Relaxed structures from a DFT study of the coincidence interface of Cu(111) with Al-terminated α-Al2O3(0001)

They can include metastable forms and reference structures, such as a clean host or a free molecule. Learned potentials proposed many of the starting structures, and made any amorphous part.

A slab (Al32Cu52O48), relaxed in r2SCAN with the first 132 atoms held:
132
Lattice="8.8491 2.1896 0 -6.3208 6.5688 0 0 0 29.1444" pbc="T T F"
Cu -1.889 4.037 6.697
Cu -3.158 6.224 6.704
Cu 1.904 1.846 6.725
Cu 4.439 1.838 6.711
Cu 6.959 1.844 6.728
Cu -0.621 1.851 6.704
Cu 0.644 4.045 6.711
Cu 3.172 4.03 6.704
Cu 5.698 4.035 6.697
Cu -5.691 6.224 6.711
Cu -0.621 6.224 6.728
Cu 1.904 6.228 6.728
Cu 4.431 6.224 6.697
Cu -3.152 3.305 8.749
Cu -0.617 3.319 8.741
Cu 4.441 3.292 8.741
Cu 6.964 3.317 8.733
Cu -4.432 5.494 8.741
Cu -1.9 5.491 8.733
Cu 3.177 5.486 8.733
Cu 0.635 1.108 8.754
Cu 3.177 1.115 8.754
Cu 1.9 3.314 8.754
Cu 0.647 5.514 8.792
Cu -0.611 7.669 8.792
Cu 1.884 7.681 8.792
Cu -1.861 2.591 10.786
Cu 0.646 2.551 10.788
Cu 3.144 2.583 10.788
Cu 5.739 2.577 10.783
Cu 8.181 2.581 10.811
Cu 4.432 4.734 10.786
Cu -3.179 4.781 10.786
Cu -0.647 4.801 10.783
Cu 1.932 4.801 10.811
Cu -1.871 6.913 10.811
Cu 3.149 6.917 10.783
Cu -4.398 6.972 10.788
Cu 0.64 6.955 11.022
Cu 4.463 1.855 12.675
Cu 0.616 4.057 12.675
Cu -5.688 6.194 12.675
Cu -1.902 4.045 12.796
Cu 5.712 4.043 12.796
Cu 4.432 6.208 12.796
Cu -0.597 1.847 12.878
Cu 3.156 4.011 12.878
Cu -3.167 6.247 12.878
Cu 1.904 1.846 12.971
Cu 6.979 1.872 13.121
Cu -0.655 6.227 13.121
Cu 1.918 6.196 13.121
Al 0.04 0.038 15.003
Al 4.402 1.135 15.003
Al -3.152 3.305 15.001
Al 1.271 4.364 15.003
O 7.27 1.857 15.411
O 1.759 5.952 15.411
O -0.788 6.487 15.411
O 2.841 0.755 15.519
O 0.492 1.58 15.519
O 4.913 2.652 15.538
O 2.38 3.202 15.519
O -0.299 4.048 15.538
O 6.787 4.307 15.52
O -2.669 4.844 15.52
O 4.123 5.144 15.52
O 3.627 7.595 15.538
Al 0.64 6.955 16.402
Al -0.629 2.577 16.468
Al 3.804 3.674 16.468
Al -3.783 5.855 16.468
Al 1.904 1.846 16.716
Al 6.322 2.947 16.689
Al -1.259 5.121 16.689
Al 3.177 6.227 16.689
O -1.03 1.197 17.698
O 3.394 2.307 17.721
O 0.759 2.905 17.721
O -1.606 3.607 17.721
O 5.185 4.004 17.721
O -4.187 4.494 17.721
O 2.809 4.711 17.698
O 0.247 5.592 17.666
O -2.387 6.198 17.698
O -4.761 6.893 17.721
O 2.017 7.295 17.666
O -0.343 7.977 17.666
Al 0.008 0.016 18.597
Al 4.437 1.118 18.597
Al -3.152 3.305 18.61
Al 1.268 4.403 18.597
Al -0.624 2.575 19.031
Al 3.8 3.671 19.031
Al -3.784 5.86 19.031
Al 0.64 6.955 19.001
O 3.048 0.776 19.932
O 0.406 1.39 19.932
O 7.469 1.869 19.916
O -2.164 2.274 19.937
O 4.837 2.484 19.927
O 2.259 3.371 19.932
O -0.115 4.066 19.927
O -2.754 4.677 19.937
O 4.309 5.154 19.937
O -5.33 5.556 19.927
O 1.67 5.773 19.916
O -0.898 6.653 19.916
Al 1.904 1.846 20.95
Al 6.33 2.939 20.947
Al -1.255 5.131 20.947
Al 3.167 6.225 20.947
Al 0.008 0.02 21.181
Al 4.433 1.116 21.181
Al -3.152 3.305 21.193
Al 1.271 4.401 21.181
O 1.427 0.495 22.135
O 5.852 1.59 22.132
O 3.313 2.107 22.135
O 0.973 2.935 22.135
O 7.736 3.198 22.134
O -1.732 3.782 22.141
O 5.399 4.027 22.141
O 2.688 4.877 22.134
O 0.152 5.392 22.132
O -2.183 6.22 22.134
O 4.574 6.487 22.141
O 2.237 7.313 22.132
Al -0.625 2.573 22.402
Al 3.798 3.672 22.402
Al -3.782 5.861 22.402
Al 0.64 6.955 22.401

A slab (Al32Cu53O48), relaxed in r2SCAN with the first 133 atoms held:
133
Lattice="8.8491 2.1896 0 -6.3208 6.5688 0 0 0 29.1444" pbc="T T F"
Cu -1.256 4.375 6.411
Cu -2.521 6.569 6.413
Cu 0.01 2.193 6.407
Cu 2.539 2.194 6.411
Cu 5.065 2.19 6.394
Cu 7.591 2.192 6.394
Cu -3.787 4.38 6.413
Cu 1.271 4.38 6.405
Cu 3.795 4.382 6.407
Cu 6.326 4.379 6.394
Cu -5.049 6.571 6.413
Cu 0.007 6.565 6.407
Cu 2.53 6.571 6.411
Cu -1.255 1.468 8.432
Cu 1.282 1.462 8.44
Cu 5.056 3.648 8.432
Cu -1.262 5.83 8.44
Cu 3.793 5.849 8.44
Cu 0.012 8.023 8.432
Cu 3.804 1.467 8.452
Cu -2.518 3.643 8.452
Cu 0.012 3.652 8.46
Cu 2.531 3.654 8.46
Cu -3.786 5.84 8.466
Cu 1.27 5.834 8.46
Cu 2.528 8.03 8.452
Cu 2.544 0.744 10.514
Cu 0.017 0.754 10.468
Cu -1.232 2.931 10.514
Cu 1.272 2.894 10.517
Cu 3.777 2.937 10.514
Cu 6.328 2.92 10.459
Cu -2.514 5.095 10.514
Cu -0.016 5.122 10.517
Cu 2.557 5.124 10.517
Cu 5.038 5.107 10.468
Cu -1.243 7.279 10.468
Cu 1.268 7.272 10.514
Cu 3.783 7.3 10.514
Cu 1.271 4.38 12.447
Cu 5.019 2.131 12.452
Cu 7.665 2.181 12.452
Cu -3.776 4.388 12.519
Cu 6.299 4.448 12.452
Cu -5.048 6.557 12.519
Cu -2.533 6.574 12.519
Cu 0.011 2.173 12.658
Cu 2.52 2.204 12.667
Cu -1.238 4.386 12.667
Cu 3.812 4.392 12.658
Cu -0.01 6.575 12.658
Cu 2.531 6.55 12.667
Cu 6.328 2.92 14.21
Al -3.17 3.333 14.925
Al -6.264 6.56 14.925
Al -1.922 7.626 14.925
Al 1.271 4.38 14.956
O 2.845 0.743 15.503
O 0.462 1.541 15.488
O 2.37 3.192 15.486
O -0.308 4.022 15.486
O -2.666 4.836 15.503
O 4.134 5.099 15.488
O 1.75 5.926 15.486
O -0.783 6.5 15.488
O 3.634 7.562 15.503
O 7.328 1.887 15.578
O 4.933 2.57 15.578
O 6.722 4.303 15.578
Al -0.616 2.563 16.458
Al 3.788 3.654 16.458
Al -3.786 5.84 16.453
Al 0.641 6.923 16.458
Al 1.9 1.825 16.677
Al -1.256 5.113 16.677
Al 3.169 6.202 16.677
Al 6.328 2.92 16.873
O -1.016 1.199 17.747
O 3.398 2.285 17.705
O 0.764 2.889 17.702
O -1.606 3.586 17.705
O 5.17 3.99 17.747
O -4.192 4.472 17.707
O 2.816 4.686 17.702
O 0.233 5.565 17.702
O -2.398 6.172 17.707
O -4.767 6.875 17.707
O 2.022 7.269 17.705
O -0.34 7.951 17.747
Al -3.152 3.302 18.616
Al 1.271 4.38 18.596
Al -6.3 6.56 18.616
Al -1.904 7.657 18.616
Al -0.62 2.558 19.041
Al 3.794 3.653 19.041
Al -3.786 5.84 19.025
Al 0.639 6.928 19.041
O 3.044 0.754 19.938
O 0.41 1.372 19.945
O 7.471 1.849 19.944
O -2.165 2.256 19.944
O 4.828 2.466 19.944
O 2.255 3.347 19.935
O -0.115 4.044 19.935
O -2.755 4.658 19.938
O 4.307 5.138 19.945
O -5.325 5.538 19.938
O 1.674 5.748 19.935
O -0.904 6.63 19.945
Al 1.903 1.825 20.96
Al 6.328 2.92 20.964
Al -1.258 5.11 20.96
Al 3.168 6.205 20.96
Al 0.007 0.002 21.198
Al -3.155 3.285 21.198
Al 1.271 4.38 21.19
Al -1.888 7.663 21.198
O 3.31 2.086 22.147
O 0.973 2.915 22.145
O -1.735 3.761 22.147
O 2.688 4.854 22.145
O 0.151 5.37 22.145
O 2.238 7.293 22.147
O 1.426 0.476 22.15
O 5.85 1.571 22.152
O 7.735 3.181 22.152
O 5.398 4.009 22.152
O -2.187 6.198 22.15
O 4.575 6.466 22.15
Al -0.625 2.556 22.415
Al 3.798 3.65 22.415
Al -3.786 5.84 22.418
Al 0.639 6.934 22.415

A slab (Al32Cu54O48), relaxed in r2SCAN with the first 134 atoms held:
134
Lattice="8.8491 2.1896 0 -6.3208 6.5688 0 0 0 29.1444" pbc="T T F"
Cu -1.936 3.901 6.174
Cu -3.203 6.106 6.174
Cu -0.67 6.1 6.15
Cu -0.676 1.712 6.213
Cu 1.844 1.72 6.202
Cu 4.371 1.722 6.182
Cu 6.911 1.721 6.174
Cu 0.589 3.903 6.179
Cu 3.115 3.905 6.202
Cu 5.642 3.901 6.203
Cu -5.725 6.106 6.181
Cu 1.861 6.103 6.164
Cu 4.387 6.102 6.181
Cu 3.097 1.002 8.236
Cu -0.674 3.17 8.235
Cu 1.841 3.174 8.244
Cu 6.907 3.166 8.246
Cu -4.459 5.385 8.217
Cu -1.932 5.371 8.182
Cu 0.596 5.373 8.188
Cu 3.124 5.369 8.216
Cu 5.649 5.364 8.226
Cu -0.678 7.561 8.193
Cu 1.866 7.571 8.204
Cu 0.59 0.99 8.28
Cu 4.375 3.168 8.25
Cu -0.673 4.648 10.235
Cu -3.185 4.663 10.236
Cu -1.965 6.844 10.213
Cu 3.139 6.832 10.249
Cu 0.602 6.857 10.205
Cu -1.936 2.426 10.286
Cu 5.653 2.433 10.309
Cu 8.179 2.445 10.324
Cu 3.089 2.473 10.334
Cu 1.849 4.636 10.254
Cu 4.38 4.617 10.282
Cu 0.581 2.457 10.35
Cu -4.456 6.832 10.361
Cu 1.79 6.098 12.218
Cu 4.475 6.09 12.248
Cu -0.665 6.218 12.168
Cu 4.363 1.745 12.314
Cu -1.951 3.836 12.268
Cu -0.647 1.687 12.412
Cu 6.934 1.753 12.429
Cu 5.632 3.893 12.373
Cu 0.528 3.978 12.37
Cu 3.061 3.97 12.449
Cu -5.726 6.051 12.389
Cu -3.133 6.111 12.424
Cu 1.849 1.738 12.459
Cu -1.305 5.142 14.094
Cu 3.115 6.319 14.105
Al 5.673 5.472 14.84
Al -0.057 0.13 14.873
Al 4.368 1.216 14.878
Al 1.255 4.377 14.863
O 2.836 0.789 15.489
O 0.454 1.623 15.49
O 7.257 1.884 15.474
O 4.877 2.711 15.495
O 2.343 3.261 15.507
O -0.312 4.133 15.546
O 6.76 4.358 15.5
O -2.712 4.82 15.515
O 4.106 5.232 15.525
O 1.717 5.922 15.513
O -0.889 6.549 15.498
O 3.529 7.662 15.535
Al -3.821 5.908 16.439
Al 0.598 7.002 16.427
Al -0.663 2.608 16.453
Al 3.767 3.707 16.452
Al 1.871 1.885 16.667
Al 6.294 2.98 16.659
Al -1.296 5.17 16.811
Al 3.128 6.268 16.814
O -1.072 1.249 17.703
O 3.354 2.347 17.708
O 0.721 2.951 17.702
O -1.64 3.644 17.731
O 5.146 4.048 17.699
O -4.213 4.542 17.716
O 2.785 4.74 17.728
O 0.211 5.638 17.712
O -2.445 6.234 17.719
O -4.804 6.93 17.695
O 1.976 7.331 17.72
O -0.382 8.022 17.685
Al -0.03 0.073 18.596
Al 4.396 1.168 18.596
Al -3.19 3.334 18.613
Al 1.234 4.43 18.612
Al -0.661 2.611 19.029
Al 3.763 3.705 19.029
Al -3.823 5.907 19.034
Al 0.602 7.001 19.029
O 3.008 0.821 19.934
O 0.372 1.431 19.932
O 7.431 1.916 19.933
O -2.203 2.314 19.939
O 4.798 2.526 19.931
O 2.222 3.409 19.939
O -0.152 4.1 19.935
O -2.792 4.717 19.938
O 4.273 5.194 19.935
O -5.366 5.599 19.93
O 1.632 5.812 19.937
O -0.94 6.694 19.928
Al 1.867 1.887 20.955
Al 6.291 2.981 20.955
Al -1.294 5.171 20.955
Al 3.13 6.265 20.955
Al -0.03 0.061 21.186
Al 4.395 1.156 21.186
Al -3.19 3.347 21.194
Al 1.235 4.442 21.193
O 1.388 0.536 22.139
O 5.813 1.631 22.139
O 3.275 2.147 22.141
O 0.936 2.975 22.144
O 7.7 3.242 22.141
O -1.771 3.822 22.145
O 5.361 4.069 22.144
O 2.653 4.917 22.145
O 0.113 5.432 22.143
O -2.223 6.26 22.14
O 4.537 6.527 22.143
O 2.201 7.355 22.141
Al -0.662 2.616 22.41
Al 3.762 3.711 22.41
Al -3.822 5.901 22.407
Al 0.602 6.996 22.407

A slab (Al32Cu55O48), relaxed in r2SCAN with the first 135 atoms held:
135
Lattice="8.8491 2.1896 0 -6.3208 6.5688 0 0 0 29.1444" pbc="T T F"
Cu 6.307 3.641 6.079
Cu 5.049 5.832 6.08
Cu -0.003 1.452 6.038
Cu -5.058 5.838 6.038
Cu 1.267 8.023 6.038
Cu 2.532 1.468 6.079
Cu 5.058 1.462 6.08
Cu -1.271 3.639 6.055
Cu 1.269 3.639 6.08
Cu 3.792 3.645 6.107
Cu -2.53 5.843 6.055
Cu 0.008 5.831 6.055
Cu 2.537 5.824 6.079
Cu 1.263 0.735 8.077
Cu -2.541 2.908 8.118
Cu -0.002 2.897 8.094
Cu 7.576 2.909 8.077
Cu -3.807 5.115 8.094
Cu -1.264 5.104 8.056
Cu 1.276 5.097 8.118
Cu -2.528 7.308 8.118
Cu 0.016 7.301 8.094
Cu 2.537 7.289 8.077
Cu 2.533 2.921 8.161
Cu 5.049 2.916 8.161
Cu 3.795 5.097 8.161
Cu -1.274 2.161 10.139
Cu -0.009 4.35 10.104
Cu -2.545 4.395 10.104
Cu -3.809 6.584 10.139
Cu -1.239 6.569 10.104
Cu 1.289 6.568 10.139
Cu 2.528 8.754 10.086
Cu 1.287 2.181 10.186
Cu 6.312 2.207 10.186
Cu 3.777 6.546 10.186
Cu 3.798 2.18 10.257
Cu 2.521 4.372 10.257
Cu 5.058 4.382 10.257
Cu 0.034 1.398 12.149
Cu -1.327 3.673 12.102
Cu -5.123 5.833 12.149
Cu 0.006 5.766 12.102
Cu -2.473 5.874 12.102
Cu 1.296 8.082 12.149
Cu 5.122 1.434 12.308
Cu 1.212 3.598 12.308
Cu 3.792 3.645 12.336
Cu 5.042 5.902 12.308
Cu 2.586 1.404 12.36
Cu 6.336 3.72 12.36
Cu 2.455 5.81 12.36
Cu -0.599 2.597 14.036
Cu -3.768 5.781 14.036
Cu 0.574 6.934 14.036
Al 4.396 1.164 14.809
Al 1.342 4.362 14.809
Al 5.639 5.408 14.809
Al 2.528 8.754 14.766
O -1.046 1.168 15.501
O 3.313 2.273 15.499
O 0.766 2.884 15.528
O -1.637 3.603 15.483
O 5.219 3.916 15.499
O -4.202 4.456 15.528
O 2.844 4.745 15.499
O 0.222 5.532 15.483
O -2.378 6.177 15.483
O -4.783 6.884 15.501
O 2.036 7.261 15.501
O -0.357 7.973 15.528
Al 1.897 1.818 16.439
Al 6.322 2.916 16.439
Al -1.264 5.104 16.406
Al 3.158 6.199 16.439
Al 3.792 3.645 16.661
Al -0.634 2.55 16.777
Al -3.792 5.836 16.777
Al 0.632 6.927 16.777
O 2.871 0.788 17.715
O 0.519 1.481 17.71
O 7.303 1.891 17.71
O 4.94 2.581 17.7
O 2.297 3.182 17.7
O -0.285 4.086 17.697
O 6.726 4.275 17.715
O -2.636 4.765 17.697
O 4.139 5.17 17.7
O 1.779 5.87 17.715
O -0.872 6.462 17.697
O 3.555 7.561 17.71
Al 4.424 1.098 18.595
Al 1.271 4.37 18.595
Al 5.681 5.465 18.595
Al 2.528 8.754 18.611
Al 1.9 1.825 19.026
Al 6.315 2.916 19.026
Al -1.264 5.104 19.021
Al 3.162 6.194 19.026
O 3.439 2.123 19.931
O 0.861 3.005 19.926
O 7.86 3.215 19.933
O -1.774 3.618 19.926
O 5.287 4.1 19.931
O -4.146 4.313 19.926
O 2.651 4.711 19.931
O 0.278 5.407 19.926
O -2.297 6.289 19.926
O -4.935 6.905 19.933
O 2.13 7.382 19.933
O -0.509 7.995 19.926
Al -0.633 2.55 20.95
Al 3.792 3.645 20.951
Al -3.792 5.835 20.95
Al 0.632 6.928 20.95
Al 1.263 4.375 21.183
Al 5.689 5.47 21.183
Al -1.896 7.658 21.183
Al 2.528 8.754 21.19
O 0.297 1.462 22.14
O -2.041 2.29 22.137
O 4.722 2.555 22.137
O 2.384 3.384 22.137
O -0.155 3.9 22.136
O -2.863 4.745 22.136
O 4.271 4.995 22.137
O -5.2 5.573 22.14
O 1.561 5.84 22.137
O -0.776 6.668 22.136
O -3.314 7.184 22.137
O 1.109 8.278 22.14
Al 1.897 1.82 22.405
Al 6.32 2.915 22.405
Al -1.264 5.104 22.402
Al 3.16 6.199 22.405

A slab (Al32Cu55O48), relaxed in r2SCAN with the first 135 atoms held:
135
Lattice="8.8491 2.1896 0 -6.3208 6.5688 0 0 0 29.1444" pbc="T T F"
Cu -2.526 2.914 6.045
Cu -3.789 5.11 6.041
Cu 1.267 0.731 6.049
Cu 0.002 2.917 6.041
Cu 2.528 2.922 6.05
Cu 5.059 2.913 6.05
Cu 7.587 2.917 6.049
Cu -1.26 5.108 6.038
Cu 1.272 5.109 6.045
Cu 3.802 5.11 6.05
Cu -2.528 7.301 6.045
Cu 0.006 7.297 6.041
Cu 2.534 7.297 6.049
Cu -1.267 2.185 8.098
Cu 1.262 2.19 8.084
Cu 3.775 2.194 8.091
Cu 6.327 2.183 8.084
Cu -2.526 4.38 8.07
Cu 0.003 4.376 8.07
Cu 2.548 4.394 8.091
Cu 5.066 4.357 8.091
Cu -6.317 6.568 8.083
Cu -3.789 6.576 8.098
Cu -1.258 6.568 8.07
Cu 1.275 6.564 8.098
Cu 3.8 6.572 8.084
Cu 0.004 1.447 10.141
Cu 5.017 1.478 10.097
Cu -1.281 3.664 10.128
Cu 1.307 3.677 10.097
Cu -5.063 5.844 10.141
Cu -2.501 5.848 10.128
Cu 0.001 5.813 10.128
Cu 5.066 5.79 10.097
Cu 1.278 8.033 10.141
Cu 2.5 1.464 10.186
Cu 3.796 3.648 10.173
Cu 6.336 3.618 10.186
Cu 2.553 5.863 10.186
Cu 0.096 2.99 12.033
Cu -3.773 4.992 12.033
Cu -0.104 7.342 12.033
Cu 1.243 0.713 12.296
Cu -2.512 2.892 12.259
Cu 2.536 2.944 12.255
Cu 5.036 2.91 12.255
Cu 7.615 2.905 12.296
Cu -1.26 5.108 12.282
Cu 1.284 5.133 12.259
Cu 3.816 5.092 12.255
Cu -2.554 7.3 12.259
Cu 2.53 7.327 12.296
Cu -0.83 2.448 14.028
Cu -3.779 6.065 14.028
Cu 0.828 6.811 14.028
Al 4.431 1.178 14.802
Al 1.34 4.334 14.802
Al 5.618 5.433 14.802
Al -6.317 6.568 14.793
O -1.048 1.156 15.542
O 3.326 2.273 15.494
O 0.747 2.852 15.468
O -1.654 3.607 15.494
O 5.222 3.929 15.494
O -4.218 4.498 15.468
O 2.841 4.743 15.494
O 0.236 5.517 15.494
O -2.363 6.2 15.494
O -4.789 6.9 15.542
O 2.056 7.268 15.542
O -0.31 7.974 15.468
Al 1.898 1.841 16.436
Al 6.311 2.908 16.436
Al -1.26 5.108 16.403
Al 3.18 6.196 16.436
Al 3.796 3.648 16.652
Al -0.636 2.554 16.773
Al -3.785 5.844 16.773
Al 0.639 6.926 16.773
O 2.874 0.797 17.717
O 0.521 1.492 17.711
O 7.301 1.89 17.711
O 4.941 2.579 17.688
O 2.298 3.192 17.688
O -0.281 4.088 17.69
O 6.726 4.275 17.717
O -2.634 4.77 17.69
O 4.15 5.174 17.688
O 1.788 5.873 17.717
O -0.867 6.467 17.69
O 3.567 7.563 17.711
Al 4.427 1.101 18.591
Al 1.275 4.376 18.591
Al 5.687 5.469 18.591
Al -6.317 6.568 18.605
Al 1.903 1.827 19.023
Al 6.32 2.92 19.023
Al -1.26 5.108 19.017
Al 3.165 6.199 19.023
O -0.985 1.029 19.93
O 3.443 2.128 19.926
O 0.867 3.01 19.922
O -1.769 3.622 19.921
O 5.29 4.103 19.926
O -4.141 4.315 19.922
O 2.656 4.715 19.926
O 0.281 5.41 19.921
O -2.293 6.292 19.921
O -4.931 6.909 19.93
O 2.135 7.386 19.93
O -0.506 7.999 19.922
Al -0.629 2.554 20.946
Al 3.796 3.648 20.948
Al -3.789 5.838 20.946
Al 0.636 6.932 20.946
Al -3.156 3.283 21.178
Al 1.268 4.378 21.178
Al -6.317 6.568 21.187
Al -1.892 7.662 21.178
O 0.301 1.466 22.137
O -2.036 2.294 22.132
O 4.727 2.559 22.133
O 2.388 3.387 22.133
O -0.151 3.903 22.13
O -2.858 4.749 22.13
O 4.275 4.999 22.133
O -5.195 5.577 22.137
O 1.565 5.843 22.132
O -0.772 6.672 22.13
O -3.31 7.187 22.132
O 1.113 8.281 22.137
Al 1.901 1.823 22.4
Al 6.325 2.919 22.4
Al -1.26 5.108 22.397
Al 3.163 6.202 22.4

A slab (Al32Cu56O48), relaxed in r2SCAN with the first 136 atoms held:
136
Lattice="8.8491 2.1896 0 -6.3208 6.5688 0 0 0 29.1444" pbc="T T F"
Cu -2.526 2.917 5.96
Cu -3.794 5.11 5.958
Cu 1.265 0.729 5.971
Cu 0.001 2.917 5.958
Cu 2.523 2.922 5.959
Cu 5.058 2.913 5.959
Cu 7.586 2.92 5.971
Cu -1.264 5.109 5.955
Cu 1.266 5.112 5.96
Cu 3.798 5.112 5.959
Cu -2.531 7.298 5.96
Cu 0.002 7.3 5.958
Cu 2.528 7.299 5.971
Cu 0 0 8.012
Cu -1.266 2.188 8.02
Cu 1.263 2.188 7.998
Cu 3.775 2.189 7.996
Cu 6.323 2.189 7.998
Cu -2.529 4.383 7.987
Cu -0.003 4.376 7.987
Cu 2.537 4.394 7.996
Cu 5.066 4.364 7.996
Cu -3.792 6.571 8.02
Cu -1.26 6.567 7.987
Cu 1.267 6.568 8.02
Cu 3.792 6.571 7.998
Cu 5.024 1.471 10.011
Cu 3.793 3.649 10.04
Cu 1.291 3.672 10.011
Cu 5.064 5.804 10.011
Cu 0.008 1.449 10.066
Cu 2.504 1.456 10.101
Cu 6.337 3.63 10.101
Cu -1.295 3.666 10.051
Cu -5.069 5.838 10.066
Cu 0.001 5.803 10.051
Cu -2.497 5.857 10.051
Cu 2.538 5.862 10.101
Cu 1.27 8.04 10.066
Cu 0.063 2.99 11.961
Cu -3.762 5.019 11.961
Cu -0.092 7.317 11.961
Cu 5.042 2.884 12.11
Cu 2.506 2.95 12.11
Cu 3.831 5.113 12.11
Cu 1.236 0.718 12.227
Cu -2.518 2.895 12.216
Cu 7.61 2.9 12.227
Cu -1.264 5.109 12.219
Cu 1.281 5.13 12.216
Cu -2.554 7.302 12.216
Cu 2.533 7.329 12.227
Cu -0.828 2.429 13.973
Cu 3.793 3.649 13.996
Cu -3.803 6.071 13.973
Cu 0.839 6.826 13.973
Al 0 0 14.742
Al 4.449 1.102 14.746
Al 1.259 4.355 14.746
Al 5.671 5.491 14.746
O -1.054 1.155 15.519
O 3.381 2.264 15.497
O 0.76 2.858 15.459
O -1.633 3.61 15.501
O 5.199 3.985 15.497
O -4.225 4.482 15.459
O 2.799 4.699 15.497
O 0.218 5.538 15.501
O -2.377 6.178 15.501
O -4.792 6.904 15.519
O 2.055 7.267 15.519
O -0.326 7.987 15.459
Al 1.893 1.838 16.415
Al 6.311 2.91 16.415
Al -1.264 5.109 16.413
Al 3.174 6.2 16.415
Al -0.635 2.554 16.747
Al -3.791 5.842 16.747
Al 0.634 6.931 16.747
Al 3.793 3.649 16.752
O 2.873 0.804 17.698
O 0.518 1.494 17.698
O 7.296 1.891 17.698
O 4.943 2.58 17.692
O 2.292 3.187 17.692
O -0.285 4.083 17.693
O 6.717 4.276 17.698
O -2.641 4.774 17.693
O 4.143 5.18 17.692
O 1.788 5.868 17.698
O -0.865 6.469 17.693
O 3.564 7.562 17.698
Al 0 0 18.585
Al -3.158 3.284 18.588
Al 1.264 4.381 18.588
Al -1.897 7.662 18.588
Al 1.896 1.824 19.014
Al 6.322 2.919 19.014
Al -1.264 5.109 19.012
Al 3.161 6.205 19.014
O -0.986 1.032 19.918
O 3.438 2.127 19.917
O 0.864 3.01 19.918
O -1.773 3.623 19.917
O 5.288 4.103 19.917
O -4.146 4.315 19.918
O 2.652 4.717 19.917
O 0.278 5.411 19.917
O -2.296 6.293 19.917
O -4.934 6.907 19.918
O 2.128 7.388 19.918
O -0.51 8.001 19.918
Al -0.631 2.554 20.939
Al 3.793 3.649 20.939
Al -3.792 5.839 20.939
Al 0.632 6.934 20.939
Al 0 0 21.173
Al 4.425 1.095 21.173
Al -3.16 3.284 21.173
Al 1.265 4.379 21.173
O 0.298 1.466 22.126
O -2.04 2.293 22.125
O 4.723 2.561 22.126
O 2.385 3.388 22.126
O -0.154 3.904 22.125
O -2.862 4.75 22.125
O 4.27 4.999 22.126
O -5.2 5.578 22.126
O 1.562 5.845 22.125
O -0.775 6.673 22.125
O -3.314 7.188 22.125
O 1.11 8.283 22.126
Al 1.897 1.824 22.392
Al 6.321 2.919 22.392
Al -1.264 5.109 22.391
Al 3.161 6.204 22.392

A slab (Al32Cu56O48), relaxed in r2SCAN with the first 136 atoms held:
136
Lattice="8.8491 2.1896 0 -6.3208 6.5688 0 0 0 29.1444" pbc="T T F"
Cu -3.788 6.568 5.949
Cu -2.53 4.377 5.963
Cu -1.271 2.193 5.949
Cu 1.263 2.183 5.95
Cu 6.322 2.191 5.95
Cu 1.259 6.56 5.949
Cu 3.786 6.568 5.95
Cu 2.526 8.756 5.94
Cu 3.793 2.19 5.957
Cu -0.003 4.377 5.963
Cu 2.527 4.374 5.957
Cu 5.051 4.378 5.957
Cu -1.266 6.567 5.963
Cu -0.012 1.458 7.982
Cu 2.531 1.458 7.981
Cu 5.065 1.471 7.991
Cu 1.268 3.631 7.991
Cu 3.79 3.647 8.027
Cu -1.267 3.658 8.008
Cu 6.316 3.652 7.981
Cu -5.054 5.845 7.982
Cu -2.521 5.833 8.008
Cu -0.011 5.831 8.008
Cu 2.524 5.833 7.981
Cu 5.038 5.84 7.991
Cu 1.266 8.018 7.982
Cu 1.234 0.755 10.026
Cu -2.563 2.939 10.014
Cu -0.001 2.928 10.04
Cu 7.573 2.88 10.026
Cu -3.786 5.101 10.04
Cu 1.26 5.068 10.014
Cu -2.495 7.314 10.014
Cu -0.012 7.292 10.04
Cu 2.563 7.307 10.026
Cu 2.528 2.885 10.082
Cu 5.081 2.935 10.082
Cu -1.266 5.107 10.146
Cu 3.762 5.121 10.082
Cu -1.352 2.159 11.939
Cu 1.329 6.507 11.939
Cu -3.777 6.655 11.939
Cu 3.823 2.166 12.136
Cu 2.491 4.359 12.136
Cu 5.056 4.417 12.136
Cu 6.336 2.142 12.178
Cu 1.214 2.196 12.178
Cu -2.541 4.362 12.24
Cu 0.017 4.376 12.24
Cu -1.274 6.584 12.24
Cu 3.821 6.604 12.178
Cu 2.526 8.756 12.222
Cu -0.462 2.613 13.974
Cu 3.79 3.647 13.997
Cu -3.829 5.657 13.974
Cu 0.491 7.051 13.974
Al -3.145 3.269 14.737
Al 1.265 4.399 14.737
Al -1.919 7.653 14.737
Al 2.526 8.756 14.77
O -1.053 1.182 15.485
O 3.366 2.264 15.492
O 0.795 2.901 15.52
O -1.608 3.605 15.48
O 5.201 3.972 15.492
O -4.207 4.425 15.52
O 2.804 4.707 15.492
O 0.205 5.562 15.48
O -2.397 6.154 15.48
O -4.772 6.885 15.485
O 2.026 7.254 15.485
O -0.387 7.995 15.52
Al 1.898 1.814 16.418
Al 6.324 2.925 16.418
Al -1.266 5.107 16.403
Al 3.149 6.202 16.418
Al -0.633 2.556 16.748
Al -3.793 5.834 16.748
Al 0.626 6.932 16.748
Al 3.79 3.647 16.753
O 2.874 0.796 17.695
O 0.519 1.486 17.693
O 7.298 1.895 17.693
O 4.943 2.586 17.7
O 2.295 3.18 17.7
O -0.288 4.085 17.694
O 6.718 4.28 17.695
O -2.641 4.771 17.694
O 4.133 5.176 17.7
O 1.779 5.866 17.695
O -0.871 6.466 17.694
O 3.554 7.561 17.693
Al 1.261 4.376 18.588
Al 5.685 5.473 18.588
Al -1.897 7.662 18.588
Al 2.526 8.756 18.589
Al 1.895 1.823 19.015
Al 6.318 2.918 19.015
Al -1.266 5.107 19.01
Al 3.158 6.201 19.015
O -0.988 1.03 19.917
O 3.436 2.124 19.919
O 0.861 3.007 19.918
O -1.776 3.621 19.917
O 5.286 4.102 19.919
O -4.149 4.315 19.918
O 2.648 4.715 19.919
O 0.275 5.409 19.917
O -2.299 6.291 19.917
O -4.936 6.904 19.917
O 2.125 7.386 19.917
O -0.511 7.999 19.918
Al -0.635 2.553 20.939
Al 3.79 3.647 20.94
Al -3.794 5.837 20.939
Al 0.63 6.931 20.939
Al 1.261 4.377 21.174
Al 5.687 5.472 21.174
Al -1.898 7.661 21.174
Al 2.526 8.756 21.174
O 0.296 1.464 22.126
O -2.042 2.292 22.126
O 4.72 2.558 22.127
O 2.382 3.387 22.127
O -0.157 3.902 22.126
O -2.865 4.748 22.126
O 4.268 4.997 22.127
O -5.203 5.576 22.126
O 1.559 5.843 22.126
O -0.778 6.671 22.126
O -3.317 7.186 22.126
O 1.107 8.282 22.126
Al 1.894 1.823 22.393
Al 6.318 2.918 22.393
Al -1.266 5.107 22.394
Al 3.158 6.202 22.393
